Relaxed structures: Pm-3m YZn(111) on Pnma SrCaSn(001)

2 cells of YZn(111) on 1 of SrCaSn(001), with [10-1] along [010]; the film is strained by +2.3% and −3.3% in the plane and +0.5% along its normal. The learned potential PET-MAD placed the film on the substrate, for up to three pairs of terminations. DFT then relaxed up to 6 Å on each side of the interface, with the rest of the substrate held and the rest of the film rigid, and the same atoms of each slab alone.

The interface (10 Ca, 10 Sn, 10 Sr, 12 Y and 12 Zn atoms), relaxed in r2SCAN+rVV10:
54
Lattice="5.1412 0 0 0 8.4172 0 0 0 48" pbc="T T F"
Sr 3.856 3.979 6.542
Sn 1.286 2.07 7.273
Ca 1.28 7.352 7.373
Ca 3.856 1.185 8.838
Sn 3.852 6.388 9.108
Sr 1.285 4.063 9.926
Sr 1.287 8.272 11.178
Sn 3.856 2.221 11.906
Ca 3.856 5.463 12.278
Ca 1.285 2.954 13.639
Sn 1.285 6.196 14.011
Sr 3.856 0.182 14.71
Sr 3.856 4.39 16.01
Sn 1.285 1.988 16.709
Ca 1.285 7.162 17.082
Ca 3.856 1.255 18.442
Sn 3.856 6.43 18.815
Sr 1.285 4.027 19.514
Sr 1.285 8.235 20.814
Sn 3.856 2.221 21.512
Ca 3.856 5.463 21.885
Ca 1.285 2.954 23.245
Sn 1.285 6.196 23.618
Sr 3.852 0.17 24.343
Sr 3.849 4.292 25.533
Sn 1.29 1.947 26.302
Ca 1.274 7.26 26.665
Sn 3.835 6.325 28.204
Ca 3.879 1.085 28.315
Sr 1.324 4.194 28.832
Zn 1.731 7.249 30.184
Zn 3.902 3.066 30.636
Y 4.204 6.102 31.257
Y 1.389 1.671 31.359
Zn 1.661 4.538 32.135
Zn 3.969 0.493 32.336
Y 1.531 7.34 33.295
Y 4.175 3.318 33.447
Zn 1.623 1.786 34.378
Zn 4.09 6.084 34.401
Y 4.163 0.459 35.4
Y 1.572 4.641 35.408
Zn 4.158 3.275 36.434
Zn 1.587 7.483 36.434
Y 1.587 1.888 37.437
Y 4.158 6.096 37.437
Zn 4.162 0.498 38.497
Zn 1.591 4.706 38.497
Y 4.163 3.319 39.52
Y 1.592 7.527 39.52
Zn 1.591 1.944 40.568
Zn 4.162 6.152 40.568
Y 4.162 0.539 41.474
Y 1.592 4.748 41.474

The strained slab of Pm-3m YZn(111) alone (12 Y and 12 Zn atoms), relaxed in r2SCAN+rVV10:
24
Lattice="5.1412 0 0 0 8.4172 0 0 0 24" pbc="T T F"
Zn 4.123 3.045 6.547
Zn 1.553 7.253 6.547
Y 1.552 1.735 7.258
Y 4.123 5.944 7.258
Zn 4.123 0.377 8.103
Zn 1.552 4.586 8.103
Y 4.123 3.183 9.333
Y 1.553 7.391 9.333
Zn 1.553 1.786 10.329
Zn 4.124 5.995 10.329
Y 4.123 0.403 11.367
Y 1.552 4.612 11.367
Zn 4.123 3.227 12.38
Zn 1.553 7.436 12.38
Y 1.552 1.84 13.383
Y 4.123 6.048 13.383
Zn 4.127 0.45 14.443
Zn 1.557 4.659 14.443
Y 4.128 3.271 15.467
Y 1.558 7.48 15.467
Zn 1.556 1.896 16.515
Zn 4.127 6.104 16.515
Y 4.128 0.492 17.421
Y 1.557 4.7 17.421

The interface (10 Ca, 10 Sn, 10 Sr, 12 Y and 12 Zn atoms), relaxed in r2SCAN+rVV10:
54
Lattice="5.1412 0 0 0 8.4172 0 0 0 48" pbc="T T F"
Sr 3.856 3.979 6.502
Sn 1.286 2.07 7.233
Ca 1.28 7.352 7.333
Ca 3.856 1.185 8.798
Sn 3.852 6.388 9.068
Sr 1.285 4.063 9.886
Sr 1.287 8.272 11.139
Sn 3.856 2.221 11.866
Ca 3.856 5.463 12.238
Ca 1.285 2.954 13.599
Sn 1.285 6.196 13.971
Sr 3.856 0.182 14.67
Sr 3.856 4.39 15.97
Sn 1.285 1.988 16.669
Ca 1.285 7.162 17.042
Ca 3.856 1.255 18.402
Sn 3.856 6.43 18.775
Sr 1.285 4.027 19.474
Sr 1.285 8.235 20.774
Sn 3.856 2.221 21.472
Ca 3.856 5.463 21.845
Ca 1.285 2.954 23.205
Sn 1.285 6.196 23.578
Sr 3.856 0.206 24.258
Sr 3.856 4.362 25.556
Sn 1.285 1.941 26.205
Ca 1.285 7.253 26.612
Ca 3.855 1.276 28.201
Sn 3.855 6.471 28.527
Sr 1.285 4.096 28.714
Y 1.283 7.873 30.347
Y 3.856 4.239 30.925
Zn 3.847 1.289 31.332
Zn 1.287 5.385 31.819
Y 1.277 2.44 32.522
Y 3.852 6.964 32.633
Zn 1.282 8.123 33.654
Zn 3.833 4.067 33.767
Y 3.849 1.224 34.667
Y 1.267 5.317 34.725
Zn 1.28 2.553 35.682
Zn 3.838 6.783 35.666
Y 3.843 3.946 36.729
Y 1.272 8.155 36.729
Zn 3.845 1.126 37.761
Zn 1.275 5.335 37.761
Y 1.274 2.522 38.749
Y 3.844 6.731 38.749
Zn 3.847 3.919 39.926
Zn 1.276 8.128 39.926
Y 3.847 1.076 40.863
Y 1.277 5.285 40.863
Zn 1.276 2.38 41.496
Zn 3.846 6.589 41.496

The strained slab of Pm-3m YZn(111) alone (12 Y and 12 Zn atoms), relaxed in r2SCAN+rVV10:
24
Lattice="5.1412 0 0 0 8.4172 0 0 0 24" pbc="T T F"
Y 3.841 4.088 6.585
Y 1.27 8.293 6.585
Zn 3.84 1.291 7.521
Zn 1.27 5.499 7.522
Y 1.27 2.637 8.578
Y 3.841 6.847 8.581
Zn 3.841 4.012 9.584
Zn 1.271 8.221 9.585
Y 3.841 1.187 10.634
Y 1.27 5.394 10.633
Zn 1.271 2.578 11.619
Zn 3.84 6.788 11.62
Y 3.841 3.966 12.657
Y 1.27 8.174 12.657
Zn 3.843 1.146 13.689
Zn 1.272 5.354 13.689
Y 1.271 2.542 14.678
Y 3.842 6.751 14.678
Zn 3.844 3.939 15.855
Zn 1.274 8.148 15.855
Y 3.845 1.096 16.791
Y 1.274 5.304 16.791
Zn 1.273 2.4 17.425
Zn 3.844 6.609 17.425
